Relaxed structures from a DFT study of these cases:
- Sn on Ga's site with added H near the interface of amorphous HfO2 on amorphous InGa3Zn2O8
- Sn on Ga's site near the interface of amorphous HfO2 on amorphous InGa3Zn2O8

They can include metastable forms and reference structures, such as a clean host or a free molecule. Learned potentials proposed many of the starting structures, and made any amorphous part.

A periodic cell (Ga29HHf40In10O160SnZn20, charge +1, net moment 1 μB), relaxed in HSE06:
261
Lattice="11 0 0 0 11 0 0 0 25.96" pbc="T T T"
O 6.28 8.393 0.001
Ga 0.844 4.859 0.196
O 0.598 1.339 0.379
Ga 1.783 9.353 0.555
O 4.49 5.754 0.736
O 4.266 10.995 0.663
O 0.52 8.044 0.821
O 3.425 8.467 0.912
Zn 4.733 1.901 0.984
O 10.243 5.844 0.956
In 9.709 2.448 1.087
O 7.672 9.975 1.314
Zn 7.252 0.86 1.699
O 1.799 5.514 1.686
O 7.157 5.857 1.706
Zn 7.051 7.966 1.774
In 9.742 9.824 1.832
O 0.991 10.365 1.933
Ga 1.363 1.298 2.121
O 6.189 2.616 2.141
Zn 5.681 4.579 2.08
Ga 4.469 9.778 2.091
O 3.114 2.025 2.17
Ga 0.478 6.778 2.274
O 8.998 7.795 2.336
O 0.559 3.037 2.382
In 3.435 6.766 2.444
O 9.312 0.87 2.461
O 8.871 3.723 2.549
Ga 8.868 5.606 2.525
Zn 2.586 3.839 2.695
O 5.192 8.082 2.848
O 5.731 0.055 2.982
O 1.68 7.863 3.155
O 4.196 4.89 3.362
O 3.305 10.176 3.467
Zn 7.521 2.864 3.617
O 10.556 5.798 3.556
Zn 4.018 1.021 3.686
Ga 1.475 9.677 3.705
Ga 0.123 4.072 3.875
O 10.232 9.652 3.991
O 1.124 0.764 4.054
O 8.141 6.048 4.287
In 10.03 0.802 4.478
In 8.987 7.959 4.474
Ga 6.694 10.654 4.467
O 1.853 4.26 4.574
Ga 5.407 7.879 4.692
O 7.044 8.893 4.69
O 3.447 6.887 4.823
O 7.96 0.982 4.918
O 10.203 2.956 5.013
O 6.575 3.555 5.099
Ga 3.424 5.045 5.14
O 3.651 1.99 5.25
Ga 7.166 5.192 5.537
O 1.56 9.329 5.56
O 5.846 6.437 5.7
O 5.812 0.244 5.975
In 1.853 1.316 5.965
Ga 2.693 8.02 6.022
Zn 5.026 2.918 6.16
O 4.498 8.693 6.304
O 9.647 7.904 6.439
O 10.728 0.353 6.517
Zn 10.918 9.348 6.578
Ga 7.387 1.144 6.734
Ga 10.368 3.382 6.779
O 4.033 4.546 6.832
Ga 4.649 10.385 7.066
O 2.956 0.063 7.343
O 0.986 2.655 7.304
O 10.446 5.129 7.254
O 7.863 5.182 7.271
Zn 5.568 7.219 7.393
O 6.256 2.331 7.587
O 9.005 2.326 7.553
Ga 9.043 6.598 7.583
O 1.985 7.346 7.571
O 8.208 10.77 7.739
Ga 9.829 0.622 8.155
Zn 0.871 5.843 8.183
O 7.307 7.632 8.214
O 0.292 9.842 8.586
O 5.673 10.334 8.596
In 7.637 3.619 8.688
Ga 4.155 4.669 8.759
Ga 7.371 9.405 8.787
Ga 2.086 10.368 8.813
O 4.492 6.68 8.915
Zn 1.734 2.64 8.996
Zn 5.393 1.623 9.202
O 3.72 2.871 9.152
O 10.086 6.881 9.171
Ga 2.765 7.39 9.279
O 3.347 9.181 9.437
O 2.324 5.433 9.513
O 5.954 4.665 9.56
Ga 10.583 8.675 9.879
O 1.887 0.764 9.953
O 9.812 1.016 9.981
O 8.829 9.347 10.032
O 7.101 2.099 10.128
In 6.289 6.657 10.181
O 1.225 7.788 10.374
Ga 4.814 9.901 10.428
O 8.851 4.165 10.456
O 6.355 8.82 10.497
O 4.761 0.682 10.748
Ga 9.531 5.871 10.682
O 1.112 3.139 10.755
Zn 0.368 0.433 11.049
Ga 8.246 0.959 11
In 3.243 1.977 11.207
O 8.109 6.868 11.167
Ga 1.833 4.812 11.321
Zn 7.262 3.505 11.601
O 3.528 4.038 11.634
Ga 7.925 8.855 11.642
O 0.001 5.371 11.677
O 10.835 9.611 11.71
O 5.178 6.719 12.03
In 10.306 3.142 12.055
H 4.419 8.307 12.174
O 4.261 9.27 12.16
O 7.633 10.707 12.202
Sn 1.345 8.219 12.399
O 8.398 2.102 12.498
Ga 4.658 5.054 12.558
O 0.06 1.276 12.787
O 2.223 6.308 12.801
O 2.928 0.933 12.975
O 6.212 4.17 12.97
O 1.316 3.694 13.338
O 7.866 8.268 13.371
Zn 10.403 10.457 13.448
Zn 6.206 7.479 13.521
O 10.783 7.456 13.466
Zn 3.553 10.193 13.683
O 9.759 4.232 13.795
Hf 0.345 5.514 13.862
Hf 7.452 0.803 14.107
Hf 1.618 1.911 14.115
O 2.281 8.582 14.307
O 4.34 5.215 14.418
Zn 9.169 7.57 14.639
O 5.785 2.023 14.71
O 8.975 10.7 14.738
Hf 3.277 6.899 14.873
O 5.068 7.903 14.964
O 0.597 10.772 15.039
Hf 5.796 4.002 15.063
O 8.525 2.154 15.333
O 6.171 10.616 15.282
O 1.719 5.651 15.385
O 3.074 2.449 15.505
O 7.365 5.087 15.564
O 10.147 5.958 15.596
O 3.385 10.586 15.564
O 0.46 2.176 15.764
Hf 9.17 4.113 15.796
Hf 9.991 0.857 16.123
Hf 4.64 1.022 16.136
O 8.024 7.949 16.159
Hf 1.612 9.454 16.201
Hf 6.231 8.899 16.509
O 2.771 7.643 16.705
O 0.044 8.1 16.72
O 5.458 3.938 17.039
O 10.981 4.113 17.05
Hf 0.714 6.18 17.1
Hf 1.864 2.995 17.162
O 10.192 10.385 17.505
O 5.97 1.2 17.637
O 5.533 7.186 17.56
O 8.472 4.284 17.696
Hf 6.875 5.616 17.84
Hf 9.186 8.505 17.779
O 9.548 1.827 17.889
O 3.53 1.894 17.898
O 7.554 9.722 17.933
O 2.247 10.094 17.918
O 2.193 4.836 18.025
O 5.016 9.692 18.009
Hf 3.723 8.088 18.514
O 1.082 1.781 18.551
O 8.266 6.855 18.684
Hf 5.3 2.838 18.83
Hf 10.076 3.648 18.906
O 10.772 5.772 18.91
O 1.687 7.533 19.045
Hf 10.094 0.42 19.27
Hf 2.692 0.516 19.338
Hf 6.43 10.948 19.265
O 6.11 4.75 19.442
O 10.156 8.445 19.575
O 3.86 6.434 19.689
O 6.934 2.092 19.819
Hf 1.792 5.635 19.946
O 4.643 0.948 20.006
O 3.284 9.428 20.14
O 8.389 10.813 20.145
O 0.804 10.786 20.169
O 0.737 3.91 20.32
O 8.866 4.523 20.254
O 9.9 2.084 20.455
O 4.208 3.451 20.45
Hf 9.474 6.502 20.459
Hf 0.983 8.783 20.561
O 6.165 9.773 20.975
O 2.367 1.626 21.142
Hf 4.735 5.326 21.219
Hf 7.602 3.286 21.297
O 0.415 6.79 21.288
O 8.078 7.698 21.331
Hf 0.568 2.314 21.553
O 2.661 5.604 21.765
Hf 8.132 9.638 21.831
Hf 4.388 9.065 21.902
Hf 4.209 2.022 22.021
O 6.631 4.919 22
O 5.3 7.195 22.023
O 10.299 9.499 21.953
O 2.289 8.441 22.181
O 6.222 2.164 22.512
O 9.13 5.712 22.461
O 4.223 10.983 22.543
O 8.689 2.833 22.938
O 4.229 3.979 22.916
Hf 7.237 6.693 22.948
O 0.464 3.495 23.143
Hf 1.621 6.771 23.098
O 0.43 0.953 23.241
O 7.207 8.718 23.496
O 8.686 10.758 23.514
Hf 10.68 10.165 23.772
Hf 9.639 4.395 23.881
O 3.151 1.726 24.04
O 0.313 8.207 23.979
O 4.27 8.94 24.033
Hf 7.084 2.218 24.413
O 3.096 6.37 24.417
O 0.299 5.8 24.527
O 5.779 5.974 24.472
Hf 3.905 10.875 24.572
O 6.062 0.324 24.697
Hf 1.252 2.202 24.679
O 8.474 6.567 24.721
Hf 4.123 4.497 24.798
O 1.897 10.295 24.962
O 8.017 3.935 25.062
Hf 7.489 9.97 25.151
O 5.404 3.021 25.411
Hf 10.174 7.364 25.405
Hf 4.625 7.465 25.366
O 10.655 3.508 25.537
O 2.312 3.838 25.487
O 9.596 9.418 25.53
Zn 7.194 5.494 25.803
O 8.193 1.302 25.889

A periodic cell (Ga30Hf40In10O160Zn20), relaxed in r2SCAN:
260
Lattice="11 0 0 0 11 0 0 0 25.96" pbc="T T T"
O 6.362 8.365 0.006
Ga 0.912 4.924 0.15
O 0.638 1.419 0.451
Ga 1.863 9.38 0.553
O 4.421 10.938 0.64
O 4.577 5.753 0.742
O 0.596 8.067 0.828
Zn 4.87 1.848 0.936
O 10.327 5.872 0.941
O 3.486 8.452 0.902
In 9.733 2.426 1.042
O 7.74 9.948 1.352
O 1.89 5.591 1.632
O 7.259 5.847 1.717
Zn 7.337 0.833 1.777
Zn 7.159 7.954 1.792
In 9.814 9.82 1.876
O 1.047 10.379 1.928
Zn 5.77 4.554 2.011
O 3.229 1.95 2.075
O 6.282 2.608 2.12
Ga 4.587 9.765 2.095
Ga 1.437 1.315 2.175
Zn 2.716 3.833 2.287
Ga 0.546 6.806 2.289
In 3.532 6.784 2.424
O 9.114 7.766 2.37
O 9.382 0.884 2.509
O 8.981 3.701 2.508
Ga 8.988 5.578 2.544
O 0.855 3.133 2.572
O 5.339 8.09 2.805
O 5.828 0.056 3.026
O 1.741 7.865 3.229
O 4.192 4.711 3.261
O 3.375 10.164 3.433
Zn 7.614 2.931 3.581
O 10.687 5.767 3.568
Zn 4.095 1.013 3.66
Ga 1.513 9.709 3.707
O 10.331 9.635 4.022
O 1.194 0.745 4.069
Ga 0.37 4.119 4.079
O 8.271 5.983 4.309
In 9.115 7.903 4.534
Ga 6.769 10.619 4.529
In 10.105 0.793 4.567
O 3.72 6.84 4.638
Ga 5.567 7.816 4.667
O 7.174 8.855 4.694
O 8.063 0.878 5.048
O 10.351 2.944 5.097
O 6.723 3.527 5.101
O 1.862 4.624 5.129
Ga 3.699 4.951 5.062
O 3.689 2.022 5.181
Ga 7.356 5.14 5.637
O 1.679 9.378 5.557
O 6.015 6.383 5.699
Ga 2.81 7.988 5.761
O 5.839 0.197 6.014
In 1.956 1.216 6.017
Zn 5.202 2.721 6.111
O 4.587 8.636 6.228
O 9.8 7.796 6.494
O 10.81 0.273 6.619
Zn 0.057 9.254 6.645
O 4.312 4.408 6.721
Ga 7.483 0.99 6.861
Ga 10.472 3.23 6.928
Zn 1.597 5.13 7.037
Ga 4.676 10.278 7.094
O 2.077 7.129 7.182
O 1.181 2.617 7.331
O 10.689 5.005 7.314
O 3.002 0.002 7.399
O 8.069 5.153 7.361
Zn 5.715 7.183 7.379
O 6.365 2.241 7.607
Ga 9.478 6.391 7.649
O 9.123 2.203 7.695
O 8.265 10.635 7.901
Ga 9.907 0.478 8.316
O 7.224 7.634 8.448
O 5.651 10.302 8.638
Ga 4.285 4.439 8.656
O 0.264 9.682 8.663
In 7.697 3.52 8.777
O 2.437 4.954 8.798
O 4.576 6.527 8.79
Ga 2.857 7.154 8.848
Ga 2.064 10.331 8.873
Ga 7.279 9.372 9.038
Zn 1.863 2.499 9.14
Zn 5.495 1.3 9.223
O 3.917 2.637 9.23
O 3.262 9.012 9.322
O 9.971 6.964 9.384
O 5.985 4.532 9.562
O 1.922 0.704 10.032
Ga 10.364 8.7 10.018
O 7.182 1.857 10.117
O 9.904 0.803 10.166
In 6.253 6.578 10.212
O 0.554 3.362 10.294
O 1.808 6.932 10.308
O 8.674 9.398 10.386
Ga 1.473 4.99 10.521
O 8.625 4.212 10.607
Ga 4.533 9.718 10.637
O 6.14 8.781 10.713
O 4.845 0.48 10.903
Ga 9.353 5.909 10.877
Ga 8.28 0.752 11.132
Zn 0.524 0.345 11.275
In 3.79 2.185 11.396
O 2.949 4.217 11.39
O 7.964 6.909 11.439
O 0.485 9.217 11.49
Zn 6.983 3.303 11.63
O 10.98 5.541 11.614
Ga 2.024 8.044 11.758
In 10.235 3.119 11.98
O 5.242 6.403 12.03
Ga 7.571 8.75 12.016
O 3.446 9.178 12.07
Ga 4.197 4.997 12.402
O 7.587 10.611 12.444
O 8.263 2.048 12.538
O 5.267 3.413 12.531
O 0.101 1.331 12.826
O 2.98 1.168 12.992
O 2.073 6.66 12.957
O 1.036 3.743 13.51
O 9.469 4.472 13.456
O 10.324 7.537 13.485
Zn 0.071 9.255 13.566
Zn 3.244 10.318 13.64
Hf 0.227 5.654 13.702
Zn 6.148 6.657 13.766
O 7.353 8.172 13.767
Hf 1.567 1.982 14.139
Hf 7.304 0.792 14.177
O 4.063 5.314 14.233
O 1.966 8.839 14.369
O 6.81 4.952 14.826
Hf 3.03 7.101 14.758
Zn 8.925 7.536 14.757
O 5.726 1.946 14.959
O 4.925 7.768 14.971
O 0.046 10.501 15.003
O 5.745 10.496 14.99
O 8.601 2.229 15.184
Hf 5.002 3.79 15.16
Hf 8.622 4.249 15.3
O 1.571 5.786 15.299
O 8.365 10.655 15.325
O 2.81 0.04 15.467
O 3.113 2.906 15.521
O 9.983 5.811 15.513
O 0.636 1.847 15.933
Hf 9.826 0.822 16.088
Hf 6.173 8.834 16.185
Hf 4.581 0.633 16.26
Hf 1.326 9.553 16.306
O 7.873 7.632 16.384
O 2.542 7.805 16.675
O 10.789 8.053 16.738
O 10.988 4.034 17.025
Hf 0.496 6.11 16.951
O 5.37 4.112 17.067
Hf 1.818 3.006 17.213
O 8.311 4.493 17.348
O 4.73 9.836 17.329
O 5.438 7.369 17.599
O 10.234 10.41 17.589
O 5.974 1.235 17.689
O 9.437 1.849 17.882
O 3.486 1.891 17.938
Hf 6.788 5.834 17.89
Hf 9.043 8.571 17.867
O 2.129 4.919 17.977
O 7.375 9.748 17.954
O 2.175 10.173 17.987
Hf 3.631 8.235 18.387
O 1.016 1.815 18.729
Hf 9.899 3.717 18.7
Hf 5.297 2.908 18.79
O 10.684 5.859 18.841
O 8.136 6.964 18.863
O 1.658 7.694 19.128
Hf 6.599 0.13 19.332
Hf 10.214 0.563 19.271
Hf 2.721 0.555 19.405
O 6.015 4.9 19.422
O 3.812 6.532 19.628
O 10.07 8.474 19.628
O 6.995 2.231 19.807
Hf 1.772 5.751 19.849
O 4.722 1.027 20.038
O 8.697 4.6 20.035
O 3.574 9.553 20.026
O 8.495 10.898 20.177
O 0.655 4.049 20.274
O 0.841 10.82 20.281
O 4.214 3.491 20.418
Hf 9.461 6.478 20.445
O 9.824 2.229 20.483
Hf 0.854 8.816 20.608
O 6.265 9.847 20.979
Hf 4.733 5.392 21.117
O 2.395 1.711 21.184
Hf 7.741 3.328 21.337
O 0.376 6.824 21.333
O 8.163 7.709 21.428
Hf 0.588 2.48 21.478
O 2.659 5.624 21.695
Hf 4.461 9.107 21.834
Hf 8.175 9.667 21.865
Hf 4.271 2.074 21.995
O 6.63 4.928 21.96
O 5.351 7.227 22.003
O 10.307 9.508 22.018
O 2.361 8.479 22.078
O 9.101 5.523 22.358
O 4.26 0.013 22.522
O 6.296 2.196 22.5
O 4.255 4.016 22.887
Hf 7.254 6.665 22.926
O 8.758 2.811 23.022
Hf 1.707 6.811 23.044
O 0.534 3.54 23.156
O 0.445 1.001 23.264
O 7.252 8.724 23.53
O 8.708 10.809 23.54
Hf 10.714 10.225 23.801
Hf 9.681 4.425 23.924
O 0.435 8.273 24.004
O 4.307 8.953 24.021
O 3.222 1.768 24.065
Hf 7.168 2.196 24.402
O 3.169 6.367 24.387
O 0.369 5.841 24.484
O 5.854 5.968 24.478
Hf 3.975 10.898 24.549
O 8.604 6.49 24.645
O 6.115 0.333 24.657
Hf 1.311 2.205 24.676
Hf 4.193 4.49 24.768
O 1.955 10.388 24.994
O 8.095 3.903 25.149
Hf 7.531 9.978 25.175
Hf 4.688 7.484 25.341
O 5.483 3.022 25.392
Hf 10.259 7.401 25.387
O 2.393 3.853 25.548
O 9.638 9.423 25.532
O 10.739 3.539 25.55
Zn 7.277 5.509 25.807
O 8.236 1.24 25.91
